Relaxed structures: Fm-3m Al(111) on P2/c ZnWO4(010)

10 cells of Al(111) on 3 of ZnWO4(010), with [1-21] along [001]; the film is strained by +0.9% and −0.7% in the plane and +0.1% along its normal. The learned potential PET-MAD placed the film on the substrate, for up to three pairs of terminations. DFT then relaxed up to 6 Å on each side of the interface, with the rest of the substrate held and the rest of the film rigid, and the same atoms of each slab alone.

The interface (Al60O96W24Zn24), relaxed in r2SCAN+rVV10:
204
Lattice="0.0412 4.9081 0 -13.983 0 0 0 0 48" pbc="T T F"
O -10.501 2.785 6.504
O -5.84 2.785 6.504
O -1.179 2.785 6.504
O -12.753 4.588 6.504
O -8.092 4.588 6.504
O -3.431 4.588 6.504
Zn -9.318 1.235 7.039
Zn -4.657 1.235 7.039
Zn 0.004 1.235 7.039
W -11.628 3.686 7.549
W -6.967 3.686 7.549
W -2.306 3.686 7.549
O -10.622 0.275 8.077
O -5.961 0.275 8.077
O -1.3 0.275 8.077
O -12.67 2.187 8.077
O -8.009 2.187 8.077
O -3.348 2.187 8.077
O -10.617 2.75 9.256
O -5.956 2.75 9.256
O -1.295 2.75 9.256
O -12.632 4.616 9.253
O -7.971 4.616 9.253
O -3.31 4.616 9.253
W -11.643 1.228 9.725
W -6.982 1.228 9.725
W -2.321 1.228 9.725
Zn -9.292 3.682 10.47
Zn -4.631 3.682 10.47
Zn 0.03 3.682 10.47
O -10.453 0.475 10.823
O -5.792 0.475 10.823
O -1.131 0.475 10.823
O -12.837 1.979 10.822
O -8.176 1.979 10.822
O -3.515 1.979 10.822
O -10.431 2.93 12.199
O -5.77 2.93 12.199
O -1.109 2.93 12.199
O -12.812 4.432 12.199
O -8.151 4.432 12.199
O -3.49 4.432 12.199
Zn -9.312 1.227 12.518
Zn -4.651 1.227 12.518
Zn 0.01 1.227 12.518
W -11.622 3.681 13.31
W -6.961 3.681 13.31
W -2.3 3.681 13.31
O -10.636 0.316 13.75
O -5.975 0.316 13.75
O -1.314 0.316 13.75
O -12.649 2.138 13.75
O -7.988 2.138 13.75
O -3.327 2.138 13.75
O -10.615 2.77 14.949
O -5.954 2.77 14.949
O -1.293 2.77 14.949
O -12.628 4.592 14.949
O -7.967 4.592 14.949
O -3.306 4.592 14.949
W -11.642 1.227 15.389
W -6.981 1.227 15.389
W -2.32 1.227 15.389
Zn -9.291 3.681 16.181
Zn -4.63 3.681 16.181
Zn 0.031 3.681 16.181
O -10.452 0.476 16.5
O -5.791 0.476 16.5
O -1.13 0.476 16.5
O -12.833 1.978 16.5
O -8.171 1.978 16.5
O -3.511 1.978 16.5
O -10.431 2.93 17.888
O -5.77 2.93 17.888
O -1.109 2.93 17.888
O -12.812 4.432 17.888
O -8.151 4.432 17.888
O -3.49 4.432 17.888
Zn -9.312 1.227 18.207
Zn -4.651 1.227 18.207
Zn 0.01 1.227 18.207
W -11.622 3.681 18.999
W -6.961 3.681 18.999
W -2.3 3.681 18.999
O -10.636 0.316 19.439
O -5.975 0.316 19.439
O -1.314 0.316 19.439
O -12.649 2.138 19.439
O -7.988 2.138 19.439
O -3.327 2.138 19.439
O -10.615 2.77 20.638
O -5.954 2.77 20.638
O -1.293 2.77 20.638
O -12.628 4.592 20.638
O -7.967 4.592 20.638
O -3.306 4.592 20.638
W -11.642 1.227 21.078
W -6.981 1.227 21.078
W -2.32 1.227 21.078
Zn -9.291 3.681 21.87
Zn -4.63 3.681 21.87
Zn 0.031 3.681 21.87
O -10.452 0.476 22.189
O -5.791 0.476 22.189
O -1.13 0.476 22.189
O -12.833 1.978 22.189
O -8.171 1.978 22.189
O -3.511 1.978 22.189
O -5.803 2.873 23.51
O -10.452 2.884 23.606
O -1.073 2.989 23.593
O -12.776 4.434 23.578
O -8.179 4.391 23.575
O -3.466 4.51 23.593
Zn -9.342 1.183 23.871
Zn -4.653 1.24 23.882
Zn -13.946 1.251 23.877
W -6.998 3.574 24.646
W -11.637 3.652 24.707
W -2.227 3.804 24.688
O -5.931 0.154 25.116
O -8.02 2.036 25.132
O -3.353 2.306 25.131
O -10.599 0.238 25.175
O -1.299 0.463 25.184
O -12.656 2.123 25.181
O -5.94 2.61 26.188
O -1.292 2.956 26.342
O -8.021 4.491 26.348
O -12.678 4.561 26.302
O -10.527 2.661 26.402
O -3.26 4.715 26.356
W -6.963 1.075 26.678
W -11.609 1.16 26.739
W -2.393 1.424 26.725
Zn -4.668 3.691 27.155
Zn -13.887 3.65 27.622
Zn -9.225 3.538 27.726
O -5.875 0.166 27.933
O -3.727 2.106 27.865
O -12.672 1.96 28.02
O -10.733 0.208 28.054
O -7.748 1.957 28.092
O -1.39 1.169 28.22
Al -4.2 2.122 29.721
Al -11.137 4.604 29.836
Al -5.651 4.616 29.769
Al -1.415 2.009 29.911
Al -12.592 2.09 29.888
Al -7.077 2.209 29.862
Al 0.012 4.438 30.063
Al -9.864 2.216 30.193
Al -2.88 4.472 30.167
Al -8.399 4.626 30.199
Al -5.627 1.271 32.216
Al -2.858 1.291 32.32
Al -0.053 1.276 32.294
Al -12.604 3.709 32.32
Al -6.982 3.739 32.348
Al -4.252 3.7 32.349
Al -11.272 1.271 32.351
Al -8.406 1.344 32.391
Al -1.42 3.711 32.377
Al -9.827 3.785 32.395
Al -12.642 0.467 34.648
Al -9.845 0.467 34.648
Al -7.048 0.467 34.648
Al -4.252 0.467 34.648
Al -1.455 0.467 34.648
Al -11.223 2.921 34.648
Al -8.426 2.921 34.648
Al -5.629 2.921 34.648
Al -2.833 2.921 34.648
Al -0.036 2.921 34.648
Al -12.628 2.103 36.947
Al -9.831 2.103 36.947
Al -7.035 2.103 36.947
Al -4.238 2.103 36.947
Al -1.441 2.103 36.947
Al -11.209 4.557 36.947
Al -8.412 4.557 36.947
Al -5.616 4.557 36.947
Al -2.819 4.557 36.947
Al -0.023 4.557 36.947
Al -11.229 1.273 39.241
Al -8.432 1.273 39.241
Al -5.636 1.273 39.241
Al -2.839 1.273 39.241
Al -0.043 1.273 39.241
Al -12.607 3.727 39.241
Al -9.81 3.727 39.241
Al -7.014 3.727 39.241
Al -4.217 3.727 39.241
Al -1.42 3.727 39.241
Al -12.634 0.444 41.559
Al -9.837 0.444 41.559
Al -7.041 0.444 41.559
Al -4.244 0.444 41.559
Al -1.448 0.444 41.559
Al -11.215 2.898 41.559
Al -8.419 2.898 41.559
Al -5.622 2.898 41.559
Al -2.825 2.898 41.559
Al -0.029 2.898 41.559

The strained slab of Fm-3m Al(111) alone (Al60), relaxed in r2SCAN+rVV10:
60
Lattice="0.0412 4.9081 0 -13.983 0 0 0 0 25.6" pbc="T T F"
Al -12.633 2.086 7.038
Al -9.836 2.086 7.038
Al -7.039 2.086 7.038
Al -4.243 2.086 7.038
Al -1.446 2.086 7.038
Al -11.214 4.54 7.038
Al -8.417 4.54 7.038
Al -5.621 4.54 7.038
Al -2.824 4.54 7.038
Al -0.027 4.54 7.038
Al -11.237 1.261 9.356
Al -8.441 1.261 9.356
Al -5.644 1.261 9.356
Al -2.847 1.261 9.356
Al -0.051 1.261 9.356
Al -12.615 3.715 9.356
Al -9.818 3.715 9.356
Al -7.022 3.715 9.356
Al -4.225 3.715 9.356
Al -1.429 3.715 9.356
Al -12.64 0.434 11.651
Al -9.844 0.434 11.651
Al -7.047 0.434 11.651
Al -4.25 0.434 11.651
Al -1.454 0.434 11.651
Al -11.221 2.889 11.651
Al -8.425 2.889 11.651
Al -5.628 2.889 11.651
Al -2.832 2.889 11.651
Al -0.035 2.889 11.651
Al -12.626 2.071 13.95
Al -9.83 2.071 13.95
Al -7.033 2.071 13.95
Al -4.237 2.071 13.95
Al -1.44 2.071 13.95
Al -11.208 4.525 13.95
Al -8.411 4.525 13.95
Al -5.614 4.525 13.95
Al -2.818 4.525 13.95
Al -0.021 4.525 13.95
Al -11.228 1.24 16.244
Al -8.431 1.24 16.244
Al -5.635 1.24 16.244
Al -2.838 1.24 16.244
Al -0.041 1.24 16.244
Al -12.605 3.694 16.244
Al -9.809 3.694 16.244
Al -7.012 3.694 16.244
Al -4.216 3.694 16.244
Al -1.419 3.694 16.244
Al -12.633 0.411 18.562
Al -9.836 0.411 18.562
Al -7.04 0.411 18.562
Al -4.243 0.411 18.562
Al -1.446 0.411 18.562
Al -11.214 2.865 18.562
Al -8.417 2.865 18.562
Al -5.621 2.865 18.562
Al -2.824 2.865 18.562
Al -0.028 2.865 18.562
